Relaxed structures from a DFT study of these cases:
- triethylaluminium adsorbed on a full inhibitor layer of (dimethylamino)trimethylsilane (bound by SiMe3(NMe2) + H* → SiC3H9* + C2H7N; 2.8 per nm²) on amorphous SiO2 with 4.1 OH per nm²
- the reaction O-H* + AlEt3 → O-AlEt2* + C2H6 (AlEt3 = triethylaluminium) at a full inhibitor layer of (dimethylamino)trimethylsilane (bound by SiMe3(NMe2) + H* → SiC3H9* + C2H7N; 2.8 per nm²) on amorphous SiO2 with 4.1 OH per nm²
- the reaction O-[C3H9Si]* + AlEt3 → O-AlEt2* + [C3H9Si]Et (AlEt3 = triethylaluminium) at a full inhibitor layer of (dimethylamino)trimethylsilane (bound by SiMe3(NMe2) + H* → SiC3H9* + C2H7N; 2.8 per nm²) on amorphous SiO2 with 4.1 OH per nm²
- triethylaluminium adsorbed on a full inhibitor layer of (dimethylamino)trimethylsilane (bound by SiMe3(NMe2) + H* → SiC3H9* + C2H7N; 2.8 per nm²), less one molecule per cell, on amorphous SiO2 with 4.1 OH per nm²
- the reaction O-H* + AlEt3 → O-AlEt2* + C2H6 (AlEt3 = triethylaluminium) at a full inhibitor layer of (dimethylamino)trimethylsilane (bound by SiMe3(NMe2) + H* → SiC3H9* + C2H7N; 2.8 per nm²), less one molecule per cell, on amorphous SiO2 with 4.1 OH per nm²
- the reaction O-[C3H9Si]* + AlEt3 → O-AlEt2* + [C3H9Si]Et (AlEt3 = triethylaluminium) at a full inhibitor layer of (dimethylamino)trimethylsilane (bound by SiMe3(NMe2) + H* → SiC3H9* + C2H7N; 2.8 per nm²), less one molecule per cell, on amorphous SiO2 with 4.1 OH per nm²

They can include metastable forms and reference structures, such as a clean host or a free molecule. Learned potentials proposed many of the starting structures, and made any amorphous part.

A slab (C9H36O60Si32), relaxed in r2SCAN+rVV10 with the first 34 atoms held:
137
Lattice="12.0481 0 0 -0.1842 12.0409 0 0 0 27.5" pbc="T T F"
H 6.495 8.504 6
H 1.397 2.37 6.221
H 5.891 4.253 6.189
H 11.44 11.547 6.235
O 0.269 11.591 6.618
O 0.771 2.226 6.933
O 8.161 3.645 7.092
H 10.633 4.226 7.212
Si 6.606 3.958 7.436
Si 6.571 8.685 7.449
Si 0.771 0.764 7.654
O 7.192 10.182 7.743
H 2.94 4.14 7.884
Si 9.444 3.98 8.027
O 5.941 2.668 8.148
O 7.549 7.546 8.092
O 5.076 8.57 8.086
O 2.237 0.405 8.21
O 6.488 5.182 8.481
O 9.145 0.083 8.704
O 11.695 0.874 8.784
O 9.067 5.368 8.81
O 3.884 10.753 8.875
O 9.703 2.679 8.951
Si 7.654 6.183 8.968
Si 7.948 10.878 9
Si 3.326 0.06 9.347
Si 10.2 1.178 9.301
Si 4.285 9.267 9.312
O 8.806 9.659 9.647
O 2.968 8.441 9.835
O 6.863 11.426 10.101
O 5.329 9.28 10.562
O 2.308 11.819 10.685
Si 3.013 4.302 9.327
O 3.041 5.898 9.452
O 4.471 1.16 9.661
Si 5.356 2.515 9.656
O 4.373 3.74 9.991
O 1.796 3.616 10.149
O 7.289 6.453 10.515
Si 2.86 7.019 10.569
O 6.542 2.638 10.759
O 10.337 1.099 10.907
Si 9.212 9.479 11.212
O 1.414 6.774 11.259
O 10.693 10.013 11.501
O 11.738 3.275 11.556
O 4.138 7.038 11.584
O 9.042 3.186 11.745
Si 1.306 3.325 11.669
O 9.007 7.962 11.704
Si 7.114 11.476 11.719
Si 10.451 2.374 11.916
Si 7.671 7.078 11.943
Si 4.971 8.406 11.919
Si 7.601 2.463 11.965
Si 1.994 0.294 12.13
O 7.899 0.88 12.072
O 8.203 10.368 12.091
O 1.97 1.929 12.202
O 0.31 11.832 12.373
O 6.41 7.962 12.531
O 1.717 4.582 12.642
Si 1.185 6.129 12.736
Si 11.379 10.639 12.827
O 5.916 11.215 12.782
O 3.991 9.257 12.878
O 7.986 5.951 13.046
O 11.727 6.134 13.333
O 2.741 11.623 13.256
O 10.69 1.877 13.424
O 7.07 2.877 13.44
O 0.183 9.395 13.417
O 1.946 7.223 13.685
O 10.299 11.316 13.848
Si 3.352 10.287 13.955
Si 1.134 8.482 14.363
Si 5.928 11.325 14.427
Si 10.21 0.762 14.493
Si 8.352 6.158 14.62
H 4.243 3.521 14.674
O 9.713 7.035 14.717
O 6.085 0.852 14.804
O 8.664 1.15 14.828
Si 7.259 1.952 14.776
H 5.2 5.005 14.786
H 6.63 7.545 14.818
H 1.893 1.799 14.94
Si 11.244 6.539 14.859
O 2.27 9.505 14.882
O 4.519 10.74 14.956
O 7.122 10.534 15.146
H 0.812 3.186 15.175
C 4.61 4.288 15.362
O 8.725 4.789 15.386
O 7.116 6.909 15.355
O 0.134 7.76 15.414
C 1.375 2.404 15.689
H 8.047 4.16 15.712
H 3.737 4.818 15.754
O 11.024 0.861 15.856
H 10.57 4.777 15.925
O 11.39 5.293 15.875
O 7.028 2.916 16.059
H 2.138 2.899 16.292
H 9.28 8.614 16.336
H 9.97 10.235 16.374
H 1.331 11.285 16.56
Si 5.613 3.554 16.745
Si 0.264 1.373 16.763
C 9.229 9.579 16.837
Si 7.534 10.317 16.765
H 4.408 1.388 16.937
H 6.182 8.254 17.11
H 8.555 0.556 17.35
C 0.957 11.896 17.385
H 6.799 0.461 17.534
H 6.736 5.639 17.472
H 5.249 9.71 17.487
C 4.679 2.2 17.615
C 6.235 9.245 17.56
C 7.548 11.953 17.662
H 11.137 3.278 17.826
H 9.52 9.437 17.882
H 1.999 0.126 18.006
H 3.756 2.613 18.031
C 6.201 4.824 17.961
H 0.292 11.271 17.986
C 11.62 2.364 18.178
H 5.251 1.784 18.447
H 5.351 5.261 18.491
H 6.464 9.115 18.622
H 10.883 1.783 18.738
H 6.861 4.372 18.706
H 7.663 11.757 18.732
H 0.362 2.66 18.873

A slab (AlC15H51O60Si32), relaxed in r2SCAN+rVV10 with the first 34 atoms held:
159
Lattice="12.0481 0 0 -0.1842 12.0409 0 0 0 30" pbc="T T F"
H 6.495 8.504 6
H 1.397 2.37 6.221
H 5.891 4.253 6.189
H 11.44 11.547 6.236
O 0.269 11.591 6.618
O 0.771 2.226 6.933
O 8.161 3.645 7.092
H 10.633 4.226 7.212
Si 6.606 3.958 7.436
Si 6.571 8.685 7.449
Si 0.771 0.764 7.654
O 7.192 10.182 7.744
H 2.94 4.14 7.884
Si 9.444 3.98 8.027
O 5.941 2.668 8.148
O 7.549 7.546 8.092
O 5.076 8.57 8.086
O 2.237 0.405 8.21
O 6.488 5.182 8.481
O 9.145 0.083 8.704
O 11.695 0.874 8.784
O 9.067 5.368 8.81
O 3.884 10.753 8.875
O 9.703 2.679 8.951
Si 7.654 6.183 8.968
Si 7.948 10.878 9.001
Si 3.326 0.06 9.346
Si 10.2 1.178 9.301
Si 4.285 9.267 9.312
O 8.806 9.659 9.647
O 2.968 8.441 9.835
O 6.863 11.426 10.101
O 5.329 9.28 10.562
O 2.308 11.819 10.685
Si 2.992 4.288 9.329
O 3.001 5.885 9.454
O 4.478 1.162 9.667
Si 5.36 2.524 9.673
O 4.362 3.743 9.986
O 1.781 3.577 10.145
O 7.301 6.459 10.513
Si 2.86 7.016 10.567
O 6.509 2.684 10.832
O 10.299 1.07 10.908
Si 9.254 9.507 11.197
O 1.417 6.784 11.272
O 10.747 10.002 11.47
O 11.724 3.21 11.578
O 4.158 7.019 11.557
Si 1.292 3.283 11.668
O 9.031 7.995 11.696
Si 7.108 11.45 11.725
O 9.03 3.15 11.81
Si 7.675 7.14 11.909
Si 4.963 8.401 11.909
Si 10.435 2.313 11.951
Si 7.572 2.46 12.043
Si 2.014 0.273 12.142
O 7.805 0.876 12.097
O 8.28 10.423 12.085
O 1.979 1.906 12.218
O 0.336 11.798 12.384
O 6.425 8.015 12.485
O 1.693 4.552 12.623
Si 1.17 6.094 12.723
Si 11.443 10.573 12.817
O 5.949 11.083 12.802
O 3.945 9.217 12.852
O 8.015 6.051 13.044
O 11.689 6.118 13.285
O 2.756 11.586 13.259
O 10.683 1.77 13.439
O 0.235 9.302 13.356
O 7.151 2.844 13.586
O 1.941 7.128 13.721
O 10.4 11.195 13.904
Si 3.336 10.234 13.957
Si 1.139 8.407 14.366
Si 5.933 11.212 14.447
Si 10.233 0.642 14.515
H 7.592 4.278 14.605
Si 8.225 6.383 14.614
O 6.104 0.735 14.807
O 8.659 0.893 14.759
Si 7.313 1.797 14.897
Si 11.296 6.411 14.851
O 9.736 6.803 14.947
O 2.26 9.443 14.883
H 7.171 8.364 14.964
O 4.511 10.65 14.958
H 1.936 1.112 15.086
O 7.182 7.43 15.227
O 7.079 10.361 15.211
O 7.901 4.918 15.29
O 0.092 7.711 15.396
O 11.657 5.06 15.654
H 1.385 2.625 15.812
O 10.979 0.842 15.908
C 1.665 1.59 16.03
O 7.205 2.636 16.221
H 0.08 10.35 16.237
H 9.752 9.692 16.256
H 11.392 4.977 16.575
H 2.563 1.606 16.652
Si 0.272 0.697 16.873
Si 7.418 10.235 16.875
Al 7.622 4.125 17.037
H 8.962 8.28 16.954
C 9.052 9.362 17.027
H 10.037 3.492 17.142
H 5.716 5.807 17.094
C 0.426 10.918 17.102
H 5.884 8.312 17.234
H 1.489 10.706 17.232
H 8.601 0.438 17.342
H 5.071 9.856 17.522
H 6.854 0.466 17.604
H 10.052 6.086 17.741
C 6.007 9.31 17.656
C 7.567 11.894 17.695
H 4.321 0.462 17.883
C 9.392 3.983 17.885
C 6.176 5.166 17.857
H 9.497 9.597 17.998
H -0.106 10.526 17.972
H 3.415 3.4 18.153
H 5.381 4.478 18.159
C 10.059 5.247 18.447
C 11.901 1.448 18.522
H 11.821 2.536 18.486
H 9.314 3.241 18.691
H 6.179 9.2 18.73
H 11.101 5.092 18.759
H 7.322 6.782 18.789
H 7.719 11.699 18.761
C 3.987 0.293 18.911
H 10.946 1.056 18.882
H 2.766 11.992 18.872
H 6.4 2.289 19.057
C 6.586 6.021 19.064
C 3.185 3.25 19.21
H 0.617 1.187 19.258
H 2.112 3.064 19.29
H 9.53 5.61 19.33
H 4.398 11.512 19.319
H 5.739 6.549 19.514
H 3.397 4.189 19.728
H 7.044 5.413 19.85
Si 4.164 1.839 19.96
C 5.99 2.285 20.074
H 6.084 3.315 20.436
H 6.669 0.297 20.676
H 7.875 1.557 20.912
C 6.805 1.343 20.964
H 2.429 1.266 21.642
C 3.499 1.485 21.676
H 6.503 1.429 22.01
H 3.996 0.625 22.131
H 3.637 2.339 22.343

A slab (AlC10H37O60Si31), relaxed in r2SCAN+rVV10 with the first 34 atoms held:
139
Lattice="12.0481 0 0 -0.1842 12.0409 0 0 0 30" pbc="T T F"
H 6.495 8.504 6
H 1.397 2.37 6.221
H 5.891 4.253 6.189
H 11.44 11.547 6.235
O 0.269 11.591 6.618
O 0.771 2.226 6.933
O 8.161 3.645 7.092
H 10.633 4.226 7.212
Si 6.606 3.958 7.436
Si 6.571 8.685 7.449
Si 0.771 0.764 7.654
O 7.192 10.182 7.744
H 2.94 4.14 7.884
Si 9.444 3.98 8.027
O 5.941 2.668 8.148
O 7.549 7.546 8.092
O 5.076 8.57 8.086
O 2.237 0.405 8.21
O 6.488 5.182 8.481
O 9.145 0.083 8.704
O 11.695 0.874 8.784
O 9.067 5.368 8.81
O 3.884 10.753 8.875
O 9.703 2.679 8.951
Si 7.654 6.183 8.968
Si 7.948 10.878 9.001
Si 3.326 0.06 9.346
Si 10.2 1.178 9.301
Si 4.285 9.267 9.312
O 8.806 9.659 9.647
O 2.968 8.441 9.835
O 6.863 11.426 10.101
O 5.329 9.28 10.562
O 2.308 11.819 10.685
Si 2.996 4.293 9.33
O 2.994 5.888 9.475
O 4.477 1.164 9.669
Si 5.364 2.525 9.676
O 4.367 3.747 9.985
O 1.785 3.58 10.144
O 7.306 6.457 10.514
Si 2.853 7.023 10.584
O 6.51 2.685 10.841
O 10.308 1.066 10.905
Si 9.257 9.503 11.19
O 1.415 6.796 11.304
O 10.761 9.986 11.42
O 11.729 3.216 11.573
O 4.147 7.034 11.578
Si 1.297 3.287 11.665
O 9.039 7.993 11.697
Si 7.117 11.454 11.728
O 9.046 3.152 11.799
Si 10.446 2.311 11.944
Si 7.681 7.141 11.909
Si 4.965 8.412 11.918
Si 7.589 2.46 12.04
Si 2.014 0.281 12.137
O 7.831 0.877 12.08
O 8.283 10.416 12.082
O 1.985 1.911 12.211
O 0.332 11.806 12.348
O 6.429 8.017 12.478
O 1.694 4.553 12.629
Si 1.163 6.09 12.747
Si 11.468 10.553 12.76
O 5.963 11.118 12.824
O 3.962 9.234 12.878
O 8.028 6.058 13.048
O 11.679 6.091 13.313
O 0.291 9.292 13.274
O 2.74 11.595 13.265
O 10.706 1.755 13.426
O 7.201 2.828 13.596
O 1.923 7.115 13.767
O 10.412 11.142 13.84
Si 3.333 10.254 13.972
Si 1.126 8.423 14.357
Si 10.294 0.583 14.473
Si 5.936 11.251 14.472
H 7.367 4.344 14.58
Si 8.173 6.393 14.626
O 8.721 0.807 14.738
O 6.167 0.771 14.855
Si 7.43 1.781 14.903
Si 11.3 6.4 14.881
H 7.292 8.504 14.92
O 2.245 9.459 14.892
H 2.058 1.472 14.998
O 9.712 6.612 15.029
O 4.498 10.71 14.969
H 1.051 2.929 15.111
O 7.253 7.57 15.18
O 7.06 10.374 15.239
O 7.544 5.017 15.279
O 0.02 7.773 15.363
C 1.546 2.147 15.69
O 11.807 5.117 15.724
O 11.116 0.716 15.828
O 7.494 2.625 16.222
H 2.319 2.624 16.298
H 9.357 8.74 16.415
H 4.796 4.811 16.611
H 9.867 10.415 16.631
H 11.814 5.142 16.683
H 1.333 11.094 16.75
Si 0.337 1.231 16.762
Si 7.427 10.259 16.899
Al 7.236 4.177 16.99
C 9.178 9.647 16.992
H 6.084 8.169 17.206
H 4.71 2.37 17.273
H 8.287 0.557 17.471
C 5.353 4.45 17.486
H 9.621 4.852 17.476
C 0.934 11.763 17.516
H 6.543 0.354 17.648
H 11.039 3.108 17.624
H 5.176 9.622 17.64
C 6.159 9.145 17.683
H 8.279 6.997 17.835
C 7.323 11.898 17.768
C 4.682 3.171 18.017
H 9.44 9.434 18.032
C 11.656 2.328 18.075
C 8.712 4.863 18.093
H 0.212 11.198 18.11
H 1.947 0.002 18.172
H 5.259 5.25 18.23
H 3.631 3.327 18.287
C 8.475 6.279 18.638
H 11.009 1.759 18.747
H 0.381 2.805 18.682
H 6.406 8.991 18.737
H 7.451 11.692 18.836
H 5.185 2.789 18.911
H 8.926 4.18 18.924
H 9.325 6.668 19.209
H 7.603 6.308 19.296
